Relaxed surfaces of Nb3Si (P42/n)

Miller indices refer to the conventional cell with roughly a = 10.2 Å, c = 5.2 Å. A slab's termination, or an adsorbate's site, needn't be the most stable one. Unless it was free, the lattice is the bulk crystal's, which may come from another functional.

A (001) slab (48 Nb and 16 Si atoms), relaxed in r2SCAN:
64
Lattice="10.2266 0 0 0 10.2266 0 0 0 25.4408" pbc="T T F"
Si 8.015 5.448 7.577
Si 7.325 9.892 7.577
Nb 6.331 7.492 7.72
Nb 9.009 7.848 7.72
Nb 0.376 5.865 8.679
Nb 4.738 9.475 8.679
Nb 3.399 6.788 8.806
Nb 1.714 8.552 8.806
Nb 9.622 0.199 8.852
Nb 5.718 4.914 8.852
Nb 6.713 1.676 9.118
Nb 8.627 3.438 9.118
Nb 2.835 0.936 9.999
Nb 2.278 4.178 9.999
Si 0.527 2.205 10.129
Si 4.587 2.909 10.129
Si 5.564 7.433 10.123
Si 9.776 7.907 10.123
Nb 7.829 6.158 10.178
Nb 7.511 9.182 10.178
Nb 4.457 5.463 11.325
Nb 1.561 6.799 11.336
Nb 3.552 8.541 11.336
Nb 0.656 9.877 11.325
Nb 5.463 0.625 11.43
Nb 9.877 4.488 11.43
Nb 8.577 1.557 11.571
Nb 6.763 3.556 11.571
Si 2.872 0.461 12.59
Si 2.241 4.652 12.59
Nb 1.069 2.356 12.739
Nb 4.045 2.758 12.739
Nb 6.182 7.469 12.702
Nb 9.158 7.871 12.702
Si 7.985 5.575 12.851
Si 7.355 9.765 12.851
Nb 3.464 6.67 13.87
Nb 1.649 8.67 13.87
Nb 0.349 5.738 14.011
Nb 4.764 9.601 14.011
Nb 9.571 0.35 14.116
Nb 6.675 1.686 14.105
Nb 8.665 3.428 14.105
Nb 5.769 4.763 14.116
Nb 2.715 1.045 15.263
Si 0.451 2.32 15.318
Si 4.663 2.794 15.318
Nb 2.398 4.068 15.263
Si 5.64 7.318 15.312
Si 9.7 8.022 15.312
Nb 7.948 6.049 15.442
Nb 7.392 9.291 15.442
Nb 1.6 6.789 16.323
Nb 3.513 8.551 16.323
Nb 8.513 1.675 16.635
Nb 6.827 3.439 16.635
Nb 4.509 5.312 16.589
Nb 0.605 10.028 16.589
Nb 5.489 0.752 16.762
Nb 9.851 4.361 16.762
Nb 1.217 2.379 17.721
Nb 3.896 2.735 17.721
Si 2.902 0.335 17.864
Si 2.211 4.779 17.864

A (301) slab (96 Nb and 32 Si atoms), relaxed in r2SCAN:
128
Lattice="10.2266 0 0 0 18.6686 0 0 0 26.9547" pbc="T T F"
Si 5.457 14.483 7.555
Si 2.276 10.863 8.258
Nb 4.574 12.174 8.356
Nb 7.747 13.496 8.414
Nb 9.639 2.914 8.472
Si 0.364 7.078 8.614
Nb 8.717 8.976 8.623
Nb 9.082 16.807 8.644
Nb 7.417 0.75 8.701
Nb 3.661 18.352 8.729
Si 2.901 4.153 8.795
Nb 8.292 5.747 8.834
Nb 3.375 15.33 8.844
Nb 9.814 11.44 8.949
Nb 6.192 16.586 8.857
Nb 4.655 2.161 9.124
Si 7.191 3.316 9.209
Si 9.869 0.491 9.48
Nb 0.15 14.405 9.601
Nb 5.262 4.993 9.683
Nb 4.066 9.491 9.69
Nb 6.821 11.011 9.698
Nb 2.7 6.71 9.753
Nb 1.765 1.944 9.881
Nb 6.769 7.835 9.86
Nb 1.114 9.338 9.97
Nb 2.478 12.677 10.106
Nb 1.551 17.443 10.103
Nb 0.694 4.744 10.171
Nb 5.755 13.868 10.249
Si 7.929 15.322 10.274
Si 5.594 0.071 10.377
Nb 9.634 7.188 11.03
Si 4.655 11.687 10.993
Nb 7.979 17.95 11.049
Nb 9.134 2.525 11.06
Si 2.155 15.14 11.114
Nb 4.465 16.57 11.14
Nb 7.573 5.167 11.341
Nb 8.611 13.056 11.284
Nb 3.485 3.992 11.412
Nb 8.532 9.917 11.43
Nb 6.197 2.332 11.537
Si 0.467 11.434 11.454
Nb 3.421 0.809 11.624
Si 2.866 8.495 11.737
Nb 4.759 6.739 11.816
Nb 9.832 15.915 11.89
Nb 0.375 0.278 12.227
Nb 5.499 9.462 12.17
Si 7.372 7.687 12.359
Si 9.817 4.807 12.527
Nb 4.015 13.867 12.531
Nb 2.745 10.958 12.609
Nb 6.787 15.347 12.628
Nb 1.724 6.305 12.655
Nb 6.613 12.136 12.73
Nb 1.551 3.067 12.84
Nb 1.043 13.645 12.878
Si 8.022 1.071 12.972
Si 5.579 4.486 12.986
Nb 0.629 9.042 13.124
Nb 2.338 16.919 13.07
Nb 5.756 18.224 13.063
Nb 9.598 11.489 13.83
Nb 4.471 2.307 13.891
Nb 7.889 3.612 13.885
Si 2.204 0.791 13.983
Si 4.648 16.044 13.969
Nb 9.184 6.885 14.077
Nb 8.676 17.464 14.115
Nb 3.614 8.395 14.225
Nb 3.44 5.183 14.327
Nb 7.482 9.572 14.346
Nb 8.503 14.226 14.299
Nb 6.211 6.664 14.424
Si 0.409 15.724 14.428
Si 2.855 12.844 14.595
Nb 9.852 1.585 14.728
Nb 4.728 11.068 14.785
Nb 0.395 4.616 15.065
Nb 5.467 13.792 15.139
Si 7.36 12.036 15.218
Nb 6.806 1.054 15.331
Nb 4.029 18.199 15.417
Si 9.76 9.096 15.501
Nb 1.695 10.614 15.524
Nb 6.742 16.539 15.542
Nb 2.654 15.363 15.614
Nb 1.615 7.475 15.67
Nb 5.762 3.96 15.815
Si 8.072 5.391 15.841
Nb 2.247 2.581 15.905
Nb 0.593 13.343 15.925
Nb 1.093 18.005 15.895
Si 5.572 8.844 15.961
Si 4.633 1.791 16.578
Si 2.298 5.208 16.681
Nb 4.472 6.663 16.706
Nb 7.748 7.854 16.849
Nb 9.533 15.787 16.784
Nb 8.675 3.087 16.851
Nb 9.113 11.193 16.984
Nb 3.457 12.696 17.095
Nb 8.462 18.587 17.073
Nb 7.527 13.821 17.201
Nb 3.406 9.519 17.256
Nb 6.161 11.04 17.265
Nb 4.965 15.537 17.272
Nb 10.076 6.126 17.354
Si 0.358 1.371 17.474
Si 3.036 17.215 17.745
Nb 5.572 18.37 17.831
Nb 0.413 9.09 18.006
Nb 4.035 3.944 18.097
Nb 6.852 5.201 18.111
Nb 1.935 14.783 18.121
Nb 6.565 2.179 18.226
Si 7.325 16.378 18.16
Nb 2.81 1.113 18.254
Nb 1.145 3.724 18.311
Nb 1.509 11.555 18.331
Si 9.862 13.453 18.34
Nb 2.48 7.035 18.541
Nb 0.587 17.617 18.483
Nb 5.653 8.357 18.599
Si 7.951 9.668 18.697
Si 4.77 6.048 19.4
